Relaxed structures from a DFT study of Ta on Mo's site beside an adatom of H in free-standing monolayer 2H-MoSe2

They can include metastable forms and reference structures, such as a clean host or a free molecule. Learned potentials proposed many of the starting structures, and made any amorphous part.

A slab (HMo35Se72Ta, charge -1, net moment 1 μB), relaxed in HSE06:
109
Lattice="19.6876 0 0 -9.8438 17.05 0 0 0 19" pbc="T T F"
Se 0.004 1.924 7.742
Se 6.563 1.897 7.736
Se 9.844 1.894 7.724
Se 13.126 1.895 7.726
Se 16.407 1.894 7.743
Se -1.642 4.741 7.734
Se 1.646 4.741 7.74
Se 4.924 4.735 7.735
Se 8.204 4.736 7.726
Se 11.484 4.736 7.722
Se 14.766 4.735 7.726
Se -3.282 7.581 7.723
Se 0 7.577 7.727
Se 3.283 7.58 7.727
Se 6.562 7.578 7.726
Se 9.844 7.576 7.726
Se 13.126 7.578 7.724
Se -4.922 10.418 7.73
Se -1.641 10.421 7.725
Se 1.639 10.42 7.724
Se 4.92 10.416 7.726
Se 8.205 10.418 7.735
Se 11.482 10.418 7.736
Se -3.289 13.265 7.737
Se -0.002 13.26 7.725
Se 3.282 13.26 7.726
Se 6.561 13.253 7.739
Se -1.639 16.103 7.729
Se 1.638 16.102 7.723
Se 4.916 16.101 7.733
Se 8.18 16.085 7.742
Se 3.284 1.896 7.761
Se -6.567 13.258 7.752
Se 9.843 13.258 7.76
Se -8.164 16.081 7.765
Se -4.92 16.108 7.752
Ta 0.003 -0.001 9.418
Mo 3.316 0.018 9.421
Mo 6.577 0.004 9.386
Mo 9.847 0 9.373
Mo 13.115 -0.001 9.374
Mo 16.379 0.004 9.393
Mo 4.931 2.848 9.393
Mo 8.209 2.843 9.376
Mo 11.483 2.842 9.371
Mo 14.761 2.844 9.378
Mo 1.661 2.865 9.403
Mo 18.029 2.863 9.393
Mo -3.285 5.692 9.375
Mo 0 5.692 9.382
Mo 3.287 5.695 9.381
Mo 6.566 5.687 9.376
Mo 9.846 5.682 9.372
Mo 13.124 5.684 9.371
Mo -4.921 8.522 9.373
Mo -1.641 8.527 9.373
Mo 1.64 8.528 9.374
Mo 4.921 8.525 9.374
Mo 8.202 8.52 9.376
Mo 11.486 8.519 9.376
Mo -3.278 11.366 9.377
Mo 0 11.366 9.372
Mo 3.279 11.365 9.373
Mo 6.555 11.356 9.381
Mo 9.842 11.356 9.392
Mo 13.129 11.352 9.386
Mo -4.918 14.207 9.395
Mo -1.639 14.206 9.377
Mo 1.639 14.207 9.372
Mo 4.914 14.203 9.381
Mo 8.193 14.179 9.403
Mo 11.484 14.17 9.42
Se 6.579 1.902 11.032
Se 9.849 1.894 11.021
Se 13.119 1.896 11.021
Se 16.39 1.904 11.035
Se 4.931 4.749 11.03
Se 8.209 4.739 11.022
Se 11.485 4.736 11.019
Se 14.761 4.741 11.022
Se -1.651 4.761 11.031
Se 1.649 4.766 11.037
Se -3.282 7.583 11.022
Se -0.001 7.586 11.024
Se 3.283 7.588 11.025
Se 6.561 7.578 11.023
Se 9.844 7.571 11.022
Se 13.128 7.573 11.021
Se -4.913 10.407 11.026
Se -1.637 10.419 11.021
Se 1.638 10.421 11.021
Se 4.914 10.413 11.025
Se 8.196 10.405 11.03
Se 11.486 10.402 11.032
Se -6.54 13.222 11.049
Se 6.54 13.239 11.036
Se -3.272 13.256 11.03
Se 0.002 13.258 11.021
Se 3.273 13.257 11.023
Se -4.876 16.102 11.05
Se -1.624 16.101 11.026
Se 1.636 16.101 11.022
Se 4.895 16.099 11.03
Se 3.301 1.923 11.055
Se -0.005 1.991 11.072
Se 9.828 13.23 11.055
Se -8.033 16.005 11.148
Se 8.118 16.059 11.07
H -9.454 16.834 11.278

A slab (HMo35Se72Ta, charge +1, net moment 1 μB), relaxed in rev-vdW-DF2:
109
Lattice="19.8217 0 0 -9.9108 17.1661 0 0 0 19" pbc="T T F"
Se -0.003 1.941 7.748
Se 3.298 1.909 7.743
Se 6.609 1.91 7.726
Se 9.915 1.908 7.731
Se -1.657 4.776 7.744
Se 1.656 4.783 7.729
Se 4.957 4.769 7.729
Se 8.257 4.768 7.728
Se 11.563 4.766 7.734
Se 14.867 4.761 7.746
Se -3.304 7.631 7.731
Se 0.002 7.63 7.732
Se 3.305 7.633 7.729
Se 6.607 7.631 7.728
Se 9.909 7.627 7.728
Se 13.213 7.626 7.729
Se -4.952 10.486 7.725
Se -1.651 10.491 7.728
Se 1.655 10.493 7.729
Se 4.958 10.49 7.74
Se 8.252 10.489 7.741
Se 11.561 10.49 7.734
Se -6.609 13.345 7.738
Se -3.301 13.351 7.727
Se 0.006 13.351 7.731
Se 3.307 13.35 7.749
Se -8.237 16.201 7.738
Se -4.943 16.208 7.723
Se -1.649 16.212 7.728
Se 1.655 16.214 7.744
Se 13.216 1.904 7.753
Se 16.52 1.892 7.803
Se 9.902 13.349 7.761
Se 6.606 13.351 7.769
Se 4.96 16.214 7.799
Se 8.222 16.195 7.785
Ta 0.006 0.006 9.447
Mo 6.61 0.002 9.401
Mo 9.905 0.002 9.407
Mo 13.193 0.004 9.438
Mo -1.653 2.896 9.44
Mo 1.667 2.902 9.42
Mo 4.959 2.861 9.404
Mo 8.261 2.86 9.402
Mo 11.557 2.863 9.415
Mo 14.85 2.867 9.438
Mo -3.305 5.735 9.415
Mo 0.004 5.728 9.411
Mo 3.307 5.728 9.405
Mo 6.606 5.726 9.402
Mo 9.908 5.721 9.403
Mo 13.212 5.724 9.408
Mo -4.956 8.583 9.403
Mo -1.65 8.586 9.403
Mo 1.653 8.589 9.404
Mo 4.956 8.578 9.407
Mo 8.259 8.577 9.407
Mo 11.561 8.579 9.403
Mo -6.597 11.435 9.405
Mo -3.303 11.444 9.401
Mo 0.001 11.442 9.404
Mo 3.301 11.436 9.414
Mo 6.602 11.434 9.427
Mo 9.908 11.427 9.417
Mo -4.95 14.305 9.405
Mo -1.648 14.302 9.402
Mo 1.647 14.303 9.416
Mo 4.944 14.286 9.445
Mo 11.57 14.284 9.424
Mo -6.566 17.16 9.413
Mo 8.255 14.274 9.459
Mo 6.596 17.154 9.505
Se 3.313 1.911 11.08
Se 6.611 1.909 11.077
Se 9.902 1.909 11.083
Se 13.191 1.919 11.108
Se 0.019 1.964 11.127
Se 16.514 1.992 11.12
Se -1.65 4.806 11.1
Se 1.664 4.796 11.094
Se 4.96 4.769 11.077
Se 8.256 4.768 11.075
Se 11.556 4.776 11.082
Se 14.857 4.793 11.093
Se -3.304 7.644 11.083
Se 0.003 7.639 11.079
Se 3.303 7.632 11.08
Se 6.608 7.625 11.081
Se 9.912 7.624 11.078
Se 13.212 7.633 11.078
Se -4.948 10.486 11.079
Se -1.653 10.492 11.076
Se 1.645 10.487 11.083
Se 4.947 10.474 11.09
Se 8.259 10.471 11.091
Se 11.572 10.478 11.081
Se -6.591 13.336 11.085
Se -3.299 13.349 11.076
Se -0.007 13.345 11.082
Se 3.279 13.327 11.101
Se 6.595 13.318 11.121
Se 9.936 13.31 11.105
Se -8.191 16.194 11.117
Se -4.93 16.206 11.087
Se -1.657 16.21 11.076
Se 1.618 16.208 11.095
Se 4.85 16.166 11.135
Se 8.389 16.111 11.223
H 6.842 16.87 11.277

A slab (HMo35Se72Ta), relaxed in rev-vdW-DF2:
109
Lattice="19.8217 0 0 -9.9108 17.1661 0 0 0 19" pbc="T T F"
Se 0.004 1.931 7.736
Se 3.304 1.905 7.746
Se 6.607 1.908 7.721
Se 9.911 1.908 7.71
Se 13.216 1.908 7.713
Se 16.521 1.906 7.731
Se -1.654 4.772 7.721
Se 1.658 4.771 7.725
Se 4.957 4.766 7.72
Se 8.26 4.768 7.711
Se 11.563 4.768 7.709
Se 14.867 4.767 7.713
Se -3.304 7.632 7.708
Se 0 7.629 7.713
Se 3.305 7.631 7.711
Se 6.609 7.629 7.712
Se 9.912 7.629 7.711
Se 13.215 7.629 7.71
Se -4.955 10.49 7.713
Se -1.653 10.492 7.71
Se 1.651 10.491 7.709
Se 4.955 10.489 7.711
Se 8.262 10.49 7.72
Se 11.562 10.49 7.721
Se -6.611 13.348 7.734
Se 6.608 13.345 7.725
Se -3.309 13.355 7.72
Se -0.002 13.352 7.71
Se 3.304 13.351 7.713
Se 9.913 13.353 7.746
Se -8.228 16.194 7.749
Se -4.954 16.218 7.734
Se -1.651 16.212 7.713
Se 1.65 16.211 7.708
Se 4.951 16.213 7.72
Se 8.24 16.198 7.736
Mo 3.332 0.008 9.428
Mo 6.622 0.001 9.395
Mo 9.913 -0.001 9.383
Mo 13.204 -0.001 9.386
Mo 16.493 0.002 9.406
Mo 1.669 2.883 9.414
Mo 4.964 2.865 9.402
Mo 8.264 2.862 9.386
Mo 11.562 2.862 9.382
Mo 14.862 2.864 9.391
Mo 18.155 2.882 9.406
Mo -3.308 5.732 9.386
Mo 0.001 5.73 9.392
Mo 3.309 5.733 9.391
Mo 6.611 5.723 9.386
Mo 9.913 5.721 9.383
Mo 13.214 5.722 9.382
Mo -4.954 8.582 9.383
Mo -1.652 8.586 9.383
Mo 1.652 8.586 9.383
Mo 4.955 8.583 9.384
Mo 8.26 8.579 9.386
Mo 11.564 8.579 9.386
Mo -6.601 11.431 9.395
Mo -3.303 11.442 9.386
Mo -0.001 11.444 9.382
Mo 3.301 11.442 9.383
Mo 6.601 11.434 9.391
Mo 9.912 11.435 9.402
Mo -4.952 14.303 9.403
Mo -1.65 14.305 9.386
Mo 1.649 14.304 9.383
Mo 4.949 14.301 9.392
Mo 8.249 14.28 9.414
Mo 11.57 14.277 9.428
Ta -9.906 17.164 9.437
Se 3.322 1.929 11.089
Se 6.623 1.912 11.067
Se 9.915 1.907 11.056
Se 13.207 1.908 11.058
Se 16.502 1.916 11.073
Se -0.004 2.013 11.109
Se -1.664 4.795 11.067
Se 1.662 4.798 11.072
Se 4.964 4.78 11.065
Se 8.264 4.77 11.058
Se 11.563 4.768 11.055
Se 14.862 4.774 11.058
Se -3.304 7.635 11.058
Se 0 7.639 11.059
Se 3.305 7.639 11.06
Se 6.608 7.629 11.058
Se 9.912 7.624 11.058
Se 13.217 7.626 11.056
Se -4.946 10.479 11.062
Se -1.649 10.491 11.057
Se 1.65 10.492 11.056
Se 4.948 10.485 11.06
Se 8.253 10.478 11.064
Se 11.567 10.475 11.067
Se -6.584 13.314 11.083
Se -3.294 13.346 11.064
Se 0.001 13.349 11.057
Se 3.295 13.347 11.059
Se 6.587 13.328 11.072
Se 9.901 13.325 11.089
Se -4.911 16.211 11.083
Se -1.638 16.21 11.062
Se 1.647 16.21 11.058
Se 4.927 16.209 11.067
Se 8.166 16.164 11.109
Se -8.097 16.119 11.171
H -9.593 16.984 11.292

A slab (HMo35Se72Ta, charge -1, net moment 1 μB), relaxed in r2SCAN+rVV10:
109
Lattice="19.822 0 0 -9.911 17.1663 0 0 0 19" pbc="T T F"
Se 9.911 7.627 7.248
Se 8.232 10.478 7.233
Se 11.591 10.478 7.233
Se 0 1.931 7.261
Se 3.301 1.904 7.275
Se 6.606 1.9 7.266
Se 9.911 1.901 7.262
Se 13.217 1.9 7.266
Se 16.521 1.904 7.275
Se -1.652 4.776 7.265
Se 1.652 4.776 7.265
Se 4.949 4.767 7.261
Se 8.256 4.763 7.254
Se 11.566 4.763 7.254
Se 14.873 4.767 7.261
Se -3.299 7.636 7.263
Se 0 7.636 7.267
Se 3.299 7.637 7.263
Se 6.595 7.624 7.252
Se 13.227 7.624 7.252
Se -4.952 10.499 7.274
Se -1.651 10.496 7.272
Se 1.651 10.496 7.272
Se 4.952 10.499 7.274
Se -6.616 13.359 7.304
Se -3.307 13.353 7.282
Se 0 13.351 7.275
Se 3.307 13.353 7.282
Se 6.617 13.359 7.304
Se 9.911 13.359 7.336
Se -8.235 16.182 7.289
Se -4.949 16.206 7.279
Se -1.65 16.207 7.271
Se 1.65 16.207 7.271
Se 4.949 16.206 7.28
Se 8.235 16.183 7.289
Mo 3.333 0.008 8.939
Mo 16.489 0.008 8.939
Mo -1.662 2.883 8.93
Mo 1.662 2.883 8.929
Mo 4.958 2.864 8.922
Mo 8.26 2.86 8.916
Mo 11.562 2.86 8.916
Mo 14.864 2.864 8.922
Mo -3.303 5.732 8.92
Mo 0 5.732 8.923
Mo 3.303 5.732 8.92
Mo 6.605 5.721 8.911
Mo 9.911 5.718 8.905
Mo 13.217 5.721 8.911
Mo -4.953 8.582 8.919
Mo -1.651 8.588 8.925
Mo 1.651 8.588 8.925
Mo 4.953 8.583 8.92
Mo 8.249 8.575 8.901
Mo 11.573 8.575 8.901
Mo -6.603 11.443 8.937
Mo -3.299 11.443 8.934
Mo 0 11.444 8.932
Mo 3.299 11.443 8.934
Mo 6.603 11.443 8.937
Mo 9.911 11.38 8.855
Mo -4.949 14.304 8.948
Mo -1.649 14.304 8.933
Mo 1.649 14.304 8.933
Mo 4.949 14.304 8.948
Mo -3.294 17.162 8.93
Mo 0 17.164 8.925
Mo 3.295 17.162 8.93
Ta 0 0.007 8.953
Mo -8.249 14.294 8.994
Mo 8.25 14.294 8.994
Se 3.31 1.923 10.584
Se 6.612 1.912 10.577
Se 9.911 1.911 10.575
Se 13.21 1.912 10.578
Se 16.512 1.923 10.584
Se 0 1.955 10.613
Se -1.656 4.784 10.582
Se 1.656 4.784 10.582
Se 4.958 4.774 10.573
Se 8.261 4.771 10.566
Se 11.561 4.771 10.566
Se 14.865 4.774 10.574
Se -3.305 7.633 10.579
Se 0 7.634 10.582
Se 3.305 7.633 10.579
Se 6.61 7.626 10.569
Se 9.911 7.628 10.553
Se 13.212 7.626 10.569
Se -4.953 10.481 10.586
Se -1.649 10.488 10.589
Se 1.65 10.488 10.589
Se 4.953 10.481 10.586
Se 8.272 10.48 10.562
Se 11.551 10.48 10.562
Se -6.583 13.331 10.616
Se -3.294 13.348 10.595
Se 0 13.35 10.59
Se 3.294 13.348 10.595
Se 6.583 13.331 10.616
Se -8.212 16.229 10.627
Se -4.937 16.219 10.599
Se -1.646 16.214 10.588
Se 1.646 16.214 10.588
Se 4.937 16.219 10.599
Se 8.212 16.23 10.628
Se 9.911 13.444 10.771
H 9.912 14.612 11.767

A slab (HMo35Se72Ta, charge -1, net moment 1 μB), relaxed in rev-vdW-DF2:
109
Lattice="19.8217 0 0 -9.9108 17.1661 0 0 0 19" pbc="T T F"
Se 0 1.934 7.238
Se 6.605 1.9 7.244
Se 9.911 1.9 7.241
Se 13.217 1.9 7.244
Se -1.652 4.777 7.244
Se 1.652 4.777 7.244
Se 4.95 4.767 7.24
Se 8.256 4.763 7.233
Se 11.566 4.763 7.233
Se 14.872 4.767 7.24
Se -3.3 7.637 7.242
Se 0 7.637 7.245
Se 3.3 7.637 7.242
Se 6.597 7.625 7.233
Se 9.911 7.627 7.231
Se 13.224 7.625 7.233
Se 8.242 10.48 7.219
Se 11.58 10.48 7.219
Se -1.65 16.206 7.248
Se 1.65 16.206 7.249
Se 3.299 1.904 7.254
Se 16.522 1.904 7.254
Se -4.955 10.499 7.253
Se -1.651 10.496 7.25
Se 1.652 10.496 7.25
Se 4.956 10.499 7.253
Se -6.617 13.357 7.279
Se -3.307 13.352 7.259
Se 0 13.35 7.253
Se 3.307 13.352 7.259
Se 6.617 13.357 7.279
Se 9.911 13.36 7.306
Se -8.234 16.182 7.264
Se -4.949 16.205 7.256
Se 4.949 16.205 7.257
Se 8.234 16.182 7.265
Ta 0 0.008 8.945
Mo 3.332 0.005 8.931
Mo 16.49 0.005 8.931
Mo -1.66 2.884 8.923
Mo 1.661 2.884 8.923
Mo 4.957 2.864 8.915
Mo 8.26 2.859 8.909
Mo 11.562 2.859 8.909
Mo 14.864 2.864 8.915
Mo -3.303 5.733 8.914
Mo 0 5.733 8.917
Mo 3.303 5.733 8.913
Mo 6.606 5.721 8.906
Mo 9.911 5.718 8.901
Mo 13.216 5.721 8.906
Mo -4.954 8.583 8.914
Mo -1.651 8.589 8.919
Mo 1.651 8.589 8.919
Mo 4.954 8.583 8.914
Mo 8.251 8.576 8.9
Mo 11.571 8.576 8.9
Mo -3.3 11.443 8.927
Mo 0 11.444 8.925
Mo 3.3 11.443 8.927
Mo 6.61 11.442 8.929
Mo 9.911 11.393 8.862
Mo 13.212 11.442 8.929
Mo -4.95 14.303 8.94
Mo -1.649 14.303 8.926
Mo 1.649 14.303 8.926
Mo 4.95 14.303 8.94
Mo -3.295 17.161 8.922
Mo 0 17.162 8.918
Mo 3.295 17.161 8.923
Mo -8.251 14.293 8.982
Mo 8.251 14.293 8.982
Se 3.308 1.921 10.592
Se 6.61 1.911 10.586
Se 9.911 1.91 10.583
Se 13.211 1.911 10.586
Se 16.513 1.921 10.592
Se 0 1.957 10.623
Se -1.656 4.785 10.591
Se 1.656 4.785 10.591
Se 4.957 4.773 10.582
Se 8.261 4.769 10.576
Se 11.561 4.769 10.576
Se 14.865 4.773 10.583
Se -3.305 7.633 10.588
Se 0 7.635 10.591
Se 3.305 7.633 10.588
Se 6.609 7.626 10.58
Se 9.911 7.626 10.567
Se 13.212 7.626 10.58
Se -4.956 10.483 10.594
Se -1.65 10.488 10.597
Se 1.65 10.488 10.597
Se 4.956 10.483 10.594
Se 8.273 10.481 10.577
Se 11.549 10.481 10.577
Se -6.586 13.332 10.623
Se -3.295 13.347 10.603
Se 0 13.349 10.598
Se 3.295 13.347 10.603
Se 6.586 13.333 10.624
Se -8.214 16.224 10.637
Se -4.938 16.217 10.606
Se -1.646 16.212 10.596
Se 1.646 16.212 10.596
Se 4.938 16.217 10.606
Se 8.214 16.224 10.637
Se 9.911 13.441 10.76
H 9.911 14.641 11.781

A slab (HMo35Se72Ta, charge -2), relaxed in rev-vdW-DF2:
109
Lattice="19.8217 0 0 -9.9108 17.1661 0 0 0 19" pbc="T T F"
Se 0 1.932 7.232
Se 3.296 1.904 7.244
Se 6.601 1.9 7.237
Se 9.911 1.9 7.233
Se 13.22 1.9 7.238
Se 16.525 1.903 7.245
Se -1.651 4.776 7.235
Se 1.651 4.776 7.235
Se 4.948 4.767 7.231
Se 8.254 4.763 7.223
Se 11.567 4.763 7.223
Se 14.874 4.766 7.231
Se -3.298 7.635 7.229
Se 0 7.635 7.234
Se 3.298 7.635 7.229
Se 6.595 7.625 7.216
Se 9.911 7.626 7.21
Se 13.227 7.624 7.216
Se -4.951 10.498 7.232
Se -1.649 10.494 7.237
Se 1.649 10.494 7.238
Se 4.951 10.498 7.233
Se 8.235 10.48 7.188
Se 11.587 10.479 7.188
Se -3.314 13.349 7.249
Se 0 13.348 7.242
Se 3.314 13.35 7.249
Se -4.954 16.202 7.244
Se -1.652 16.204 7.239
Se 1.652 16.204 7.24
Se 4.954 16.202 7.245
Se -6.628 13.358 7.269
Se 6.627 13.358 7.269
Se 9.911 13.373 7.256
Se -8.241 16.176 7.261
Se 8.24 16.176 7.261
Mo 9.911 11.414 8.804
Ta 0 0.009 8.943
Mo 3.33 0.005 8.918
Mo 16.492 0.005 8.918
Mo -1.659 2.886 8.916
Mo 1.659 2.886 8.916
Mo 4.953 2.865 8.907
Mo 8.258 2.859 8.9
Mo 11.563 2.859 8.9
Mo 14.868 2.865 8.907
Mo -3.302 5.733 8.903
Mo 0 5.734 8.908
Mo 3.302 5.733 8.903
Mo 6.605 5.724 8.894
Mo 9.911 5.72 8.886
Mo 13.217 5.724 8.895
Mo -4.951 8.584 8.897
Mo -1.65 8.587 8.907
Mo 1.65 8.587 8.907
Mo 4.951 8.584 8.897
Mo 8.251 8.581 8.874
Mo 11.571 8.581 8.874
Mo -3.299 11.437 8.913
Mo 0 11.441 8.913
Mo 3.299 11.437 8.913
Mo 6.612 11.427 8.903
Mo 13.21 11.427 8.902
Mo -4.955 14.306 8.927
Mo -1.651 14.299 8.914
Mo 1.651 14.299 8.914
Mo 4.955 14.306 8.928
Mo -3.299 17.159 8.912
Mo 0 17.161 8.908
Mo 3.298 17.159 8.912
Mo 8.29 14.283 8.982
Mo 11.531 14.283 8.982
Se 9.911 7.637 10.543
Se 8.295 10.502 10.545
Se 11.527 10.502 10.545
Se 3.305 1.918 10.585
Se 6.608 1.91 10.574
Se 9.911 1.91 10.573
Se 13.213 1.91 10.575
Se 16.517 1.918 10.585
Se 0 1.959 10.617
Se -1.656 4.787 10.582
Se 1.656 4.787 10.582
Se 4.957 4.776 10.572
Se 8.261 4.774 10.564
Se 11.56 4.774 10.564
Se 14.865 4.776 10.572
Se -3.307 7.636 10.575
Se 0 7.636 10.58
Se 3.307 7.636 10.575
Se 6.614 7.637 10.562
Se 13.208 7.637 10.562
Se -4.963 10.483 10.575
Se -1.65 10.486 10.586
Se 1.65 10.486 10.587
Se 4.963 10.483 10.576
Se -6.597 13.323 10.603
Se -3.302 13.343 10.588
Se 0 13.347 10.585
Se 3.302 13.343 10.588
Se 6.597 13.323 10.603
Se -8.222 16.217 10.635
Se -4.946 16.215 10.595
Se -1.649 16.209 10.584
Se 1.649 16.209 10.584
Se 4.946 16.215 10.596
Se 8.222 16.217 10.636
Se 9.911 13.476 10.809
H 9.911 14.77 11.812
